Relaxed surfaces of TaScHf6Ge16 (Cmm2)

Miller indices refer to the conventional cell with roughly a = 7.6 Å, b = 7.5 Å, c = 15.0 Å. A slab's termination, or an adsorbate's site, needn't be the most stable one. Unless it was free, the lattice is the bulk crystal's, which may come from another functional.

A (011) slab (48 Ge, 18 Hf, 3 Sc and 3 Ta atoms), relaxed in RPBE with the first 24 atoms held:
72
Lattice="7.7071 0 0 0 16.858 0 0 0 24.3556" pbc="T T F"
Ge 0 7.486 10.9
Ge 3.854 7.488 10.901
Ge 1.937 15.964 10.925
Ge 5.77 15.964 10.925
Ge 0 4.076 11.32
Ge 3.854 4.086 11.301
Ge 1.927 12.551 11.331
Ge 5.78 12.551 11.331
Sc 3.854 1.263 12.019
Hf 1.918 9.728 12.037
Hf 5.789 9.728 12.037
Ta 0 1.339 12.057
Hf 1.927 6.034 12.301
Hf 5.78 6.034 12.301
Hf 0 14.506 12.304
Hf 3.854 14.491 12.334
Ge 1.921 3.213 13.007
Ge 5.786 3.213 13.007
Ge 0 11.682 13.028
Ge 3.854 11.676 13.025
Ge 0 8.276 13.44
Ge 3.854 8.277 13.437
Ge 1.927 16.74 13.456
Ge 5.78 16.74 13.456
Ge 0 9.616 7.545
Ge 2.02 1.221 7.576
Ge 5.687 1.221 7.576
Ge 3.854 9.608 7.554
Ge 3.854 5.621 7.753
Ge 0 5.846 7.755
Ge 1.935 14.216 7.768
Ge 5.772 14.216 7.768
Sc 0 3.042 8.489
Hf 1.924 11.453 8.686
Hf 5.783 11.453 8.686
Ta 3.854 2.964 8.86
Hf 1.926 7.879 8.931
Hf 5.781 7.879 8.931
Hf 3.854 16.317 8.953
Hf 0 16.351 8.95
Ge 1.914 5.025 9.414
Ge 5.793 5.025 9.414
Ge 0 13.505 9.424
Ge 3.854 13.488 9.444
Ge 0 9.933 10.043
Ge 1.886 1.568 10.071
Ge 5.821 1.568 10.071
Ge 3.854 9.95 10.06
Ge 0 5.811 14.283
Ge 3.854 5.816 14.28
Ge 1.923 14.292 14.312
Ge 5.784 14.292 14.312
Ge 0 2.267 14.882
Ge 3.854 2.258 14.909
Ge 1.918 10.717 14.927
Ge 5.789 10.717 14.927
Ta 3.854 16.351 15.257
Hf 1.925 7.874 15.413
Hf 5.783 7.874 15.413
Sc 0 16.284 15.531
Hf 1.941 4.305 15.644
Hf 5.766 4.305 15.644
Hf 3.854 12.752 15.635
Hf 0 12.773 15.686
Ge 1.987 1.51 16.558
Ge 5.72 1.51 16.558
Ge 0 9.999 16.605
Ge 3.854 9.991 16.589
Ge 0 6.128 16.786
Ge 3.854 6.136 16.783
Ge 2.052 14.62 16.805
Ge 5.655 14.62 16.805

A (011) slab with H added as an adsorbate (48 Ge, 1 H, 18 Hf, 3 Sc and 3 Ta atoms), relaxed in RPBE with the first 48 atoms held:
73
Lattice="7.7071 0 0 0 16.858 0 0 0 24.3556" pbc="T T F"
Ge 0 6.128 6.319
Ge 3.854 6.136 6.323
Ge 2.052 14.62 6.301
Ge 5.655 14.62 6.301
Ge 1.987 1.51 6.547
Ge 5.72 1.51 6.547
Ge 0 9.999 6.501
Ge 3.854 9.991 6.517
Hf 0 12.773 7.419
Hf 1.941 4.305 7.461
Hf 5.766 4.305 7.461
Hf 3.854 12.752 7.47
Sc 0 16.284 7.574
Hf 1.925 7.874 7.693
Hf 5.783 7.874 7.693
Ta 3.854 16.351 7.849
Ge 0 2.267 8.223
Ge 3.854 2.258 8.197
Ge 1.918 10.717 8.178
Ge 5.789 10.717 8.178
Ge 0 5.811 8.823
Ge 3.854 5.816 8.826
Ge 1.923 14.292 8.794
Ge 5.784 14.292 8.794
Ge 1.927 16.74 9.65
Ge 5.78 16.74 9.65
Ge 0 8.276 9.666
Ge 3.854 8.277 9.669
Ge 1.921 3.213 10.098
Ge 5.786 3.213 10.098
Ge 0 11.682 10.078
Ge 3.854 11.676 10.081
Hf 1.927 6.034 10.805
Hf 5.78 6.034 10.805
Hf 0 14.506 10.801
Hf 3.854 14.491 10.772
Ta 0 1.339 11.048
Sc 3.854 1.263 11.087
Hf 1.918 9.728 11.069
Hf 5.789 9.728 11.069
Ge 0 4.076 11.786
Ge 3.854 4.086 11.805
Ge 1.927 12.551 11.774
Ge 5.78 12.551 11.774
Ge 0 7.486 12.206
Ge 3.854 7.488 12.204
Ge 1.937 15.964 12.18
Ge 5.77 15.964 12.18
Ge 1.895 1.573 13.038
Ge 3.857 9.944 13.048
Ge 5.804 1.525 13.116
Ge 0.001 9.932 13.061
Ge 1.919 5.028 13.696
Ge 5.796 5.026 13.652
Ge 0.003 13.492 13.665
Ge 3.866 13.488 13.668
Hf 0.063 16.319 14.127
Hf 3.81 16.309 14.148
Ta 3.833 3.004 14.244
Hf 1.925 7.875 14.174
Hf 5.786 7.875 14.177
Hf 1.929 11.45 14.416
Hf 5.789 11.458 14.414
Sc 7.69 3.027 14.581
Ge 3.873 5.652 15.332
Ge 7.7 5.817 15.344
Ge 1.921 14.209 15.325
Ge 5.798 14.232 15.351
Ge 2.035 1.24 15.541
H 5.208 2.709 15.638
Ge 0.001 9.619 15.56
Ge 3.854 9.613 15.555
Ge 5.624 0.93 15.703

A (011) slab with H added as an adsorbate (48 Ge, 1 H, 18 Hf, 3 Sc and 3 Ta atoms), relaxed in RPBE with the first 48 atoms held:
73
Lattice="7.7071 0 0 0 16.858 0 0 0 24.3556" pbc="T T F"
Ge 0 6.128 6.319
Ge 3.854 6.136 6.323
Ge 2.052 14.62 6.301
Ge 5.655 14.62 6.301
Ge 1.987 1.51 6.547
Ge 5.72 1.51 6.547
Ge 0 9.999 6.501
Ge 3.854 9.991 6.517
Hf 0 12.773 7.419
Hf 1.941 4.305 7.461
Hf 5.766 4.305 7.461
Hf 3.854 12.752 7.47
Sc 0 16.284 7.574
Hf 1.925 7.874 7.693
Hf 5.783 7.874 7.693
Ta 3.854 16.351 7.849
Ge 0 2.267 8.223
Ge 3.854 2.258 8.197
Ge 1.918 10.717 8.178
Ge 5.789 10.717 8.178
Ge 0 5.811 8.823
Ge 3.854 5.816 8.826
Ge 1.923 14.292 8.794
Ge 5.784 14.292 8.794
Ge 1.927 16.74 9.65
Ge 5.78 16.74 9.65
Ge 0 8.276 9.666
Ge 3.854 8.277 9.669
Ge 1.921 3.213 10.098
Ge 5.786 3.213 10.098
Ge 0 11.682 10.078
Ge 3.854 11.676 10.081
Hf 1.927 6.034 10.805
Hf 5.78 6.034 10.805
Hf 0 14.506 10.801
Hf 3.854 14.491 10.772
Ta 0 1.339 11.048
Sc 3.854 1.263 11.087
Hf 1.918 9.728 11.069
Hf 5.789 9.728 11.069
Ge 0 4.076 11.786
Ge 3.854 4.086 11.805
Ge 1.927 12.551 11.774
Ge 5.78 12.551 11.774
Ge 0 7.486 12.206
Ge 3.854 7.488 12.204
Ge 1.937 15.964 12.18
Ge 5.77 15.964 12.18
Ge 1.891 1.557 13.034
Ge 5.816 1.557 13.034
Ge 3.854 9.967 13.043
Ge 0 9.931 13.061
Ge 1.949 5.002 13.647
Ge 5.758 5.002 13.647
Ge 0 13.503 13.679
Ge 3.854 13.495 13.661
Ta 3.854 2.961 14.247
Hf 1.953 7.882 14.189
Hf 5.754 7.882 14.189
Hf 0 16.346 14.158
Hf 3.854 16.323 14.156
Hf 1.927 11.459 14.41
Hf 5.78 11.459 14.41
Sc 0 3.035 14.575
Ge 0 5.974 15.151
Ge 3.854 5.643 15.342
Ge 1.935 14.221 15.339
Ge 5.772 14.221 15.339
Ge 2.014 1.226 15.532
Ge 5.693 1.226 15.532
Ge 0 9.647 15.569
Ge 3.854 9.612 15.561
H 0 4.77 16.228

A (011) slab with H added as an adsorbate (48 Ge, 1 H, 18 Hf, 3 Sc and 3 Ta atoms), relaxed in RPBE with the first 48 atoms held:
73
Lattice="7.7071 0 0 0 16.858 0 0 0 24.3556" pbc="T T F"
Ge 0 6.128 6.319
Ge 3.854 6.136 6.323
Ge 2.052 14.62 6.301
Ge 5.655 14.62 6.301
Ge 1.987 1.51 6.547
Ge 5.72 1.51 6.547
Ge 0 9.999 6.501
Ge 3.854 9.991 6.517
Hf 0 12.773 7.419
Hf 1.941 4.305 7.461
Hf 5.766 4.305 7.461
Hf 3.854 12.752 7.47
Sc 0 16.284 7.574
Hf 1.925 7.874 7.693
Hf 5.783 7.874 7.693
Ta 3.854 16.351 7.849
Ge 0 2.267 8.223
Ge 3.854 2.258 8.197
Ge 1.918 10.717 8.178
Ge 5.789 10.717 8.178
Ge 0 5.811 8.823
Ge 3.854 5.816 8.826
Ge 1.923 14.292 8.794
Ge 5.784 14.292 8.794
Ge 1.927 16.74 9.65
Ge 5.78 16.74 9.65
Ge 0 8.276 9.666
Ge 3.854 8.277 9.669
Ge 1.921 3.213 10.098
Ge 5.786 3.213 10.098
Ge 0 11.682 10.078
Ge 3.854 11.676 10.081
Hf 1.927 6.034 10.805
Hf 5.78 6.034 10.805
Hf 0 14.506 10.801
Hf 3.854 14.491 10.772
Ta 0 1.339 11.048
Sc 3.854 1.263 11.087
Hf 1.918 9.728 11.069
Hf 5.789 9.728 11.069
Ge 0 4.076 11.786
Ge 3.854 4.086 11.805
Ge 1.927 12.551 11.774
Ge 5.78 12.551 11.774
Ge 0 7.486 12.206
Ge 3.854 7.488 12.204
Ge 1.937 15.964 12.18
Ge 5.77 15.964 12.18
Ge 1.891 1.563 13.04
Ge 5.821 1.585 13.027
Ge 3.855 9.94 13.048
Ge 7.705 9.925 13.065
Ge 3.875 13.466 13.619
Ge 7.68 13.477 13.628
Ge 1.918 5.022 13.681
Ge 5.798 5.027 13.688
Ta 3.856 2.967 14.237
Hf 1.925 7.876 14.179
Hf 5.781 7.878 14.177
Hf 3.885 16.318 14.164
Hf 7.662 16.35 14.171
Hf 5.781 11.446 14.417
Hf 1.924 11.451 14.401
Sc 0.007 3.042 14.612
Ge 1.924 14.393 15.161
Ge 3.859 5.625 15.348
Ge 0.007 5.843 15.349
Ge 5.777 14.218 15.32
Ge 2.044 1.23 15.546
Ge 5.692 1.231 15.53
Ge 0.005 9.615 15.565
Ge 3.845 9.607 15.557
H 1.935 12.963 16.032

A (011) slab with H added as an adsorbate (48 Ge, 1 H, 18 Hf, 3 Sc and 3 Ta atoms), relaxed in RPBE with the first 48 atoms held:
73
Lattice="7.7071 0 0 0 16.858 0 0 0 24.3556" pbc="T T F"
Ge 2.02 1.221 6.326
Ge 5.687 1.221 6.326
Ge 0 9.616 6.295
Ge 3.854 9.608 6.304
Ge 3.854 5.621 6.503
Ge 0 5.846 6.505
Ge 1.935 14.216 6.518
Ge 5.772 14.216 6.518
Sc 0 3.042 7.239
Hf 1.924 11.453 7.436
Hf 5.783 11.453 7.436
Ta 3.854 2.964 7.61
Hf 1.926 7.879 7.681
Hf 5.781 7.879 7.681
Hf 3.854 16.317 7.703
Hf 0 16.351 7.7
Ge 1.914 5.025 8.164
Ge 5.793 5.025 8.164
Ge 0 13.505 8.174
Ge 3.854 13.488 8.194
Ge 1.886 1.568 8.821
Ge 5.821 1.568 8.821
Ge 0 9.933 8.793
Ge 3.854 9.95 8.81
Ge 0 7.486 9.65
Ge 3.854 7.488 9.651
Ge 1.937 15.964 9.675
Ge 5.77 15.964 9.675
Ge 0 4.076 10.07
Ge 3.854 4.086 10.051
Ge 1.927 12.551 10.081
Ge 5.78 12.551 10.081
Ta 0 1.339 10.807
Sc 3.854 1.263 10.769
Hf 1.918 9.728 10.787
Hf 5.789 9.728 10.787
Hf 1.927 6.034 11.051
Hf 5.78 6.034 11.051
Hf 0 14.506 11.054
Hf 3.854 14.491 11.084
Ge 1.921 3.213 11.757
Ge 5.786 3.213 11.757
Ge 0 11.682 11.778
Ge 3.854 11.676 11.775
Ge 0 8.276 12.19
Ge 3.854 8.277 12.187
Ge 1.927 16.74 12.206
Ge 5.78 16.74 12.206
Ge 0 5.815 13.035
Ge 3.854 5.815 13.022
Ge 1.929 14.306 13.06
Ge 5.779 14.306 13.06
Ge 0 2.302 13.558
Ge 3.854 2.26 13.721
Ge 1.914 10.721 13.669
Ge 5.793 10.721 13.669
Ta 3.854 16.357 14.122
Hf 1.925 7.874 14.162
Hf 5.783 7.874 14.162
Sc 0 16.297 14.281
Hf 1.936 4.315 14.401
Hf 5.771 4.315 14.401
Hf 0 12.771 14.444
Hf 3.854 12.753 14.382
Ge 1.882 1.529 15.303
Ge 5.825 1.529 15.303
Ge 3.854 9.988 15.328
Ge 0 9.994 15.355
Ge 0 6.141 15.541
Ge 3.854 6.137 15.52
Ge 2.027 14.59 15.552
Ge 5.68 14.59 15.552
H 3.854 16.633 15.904
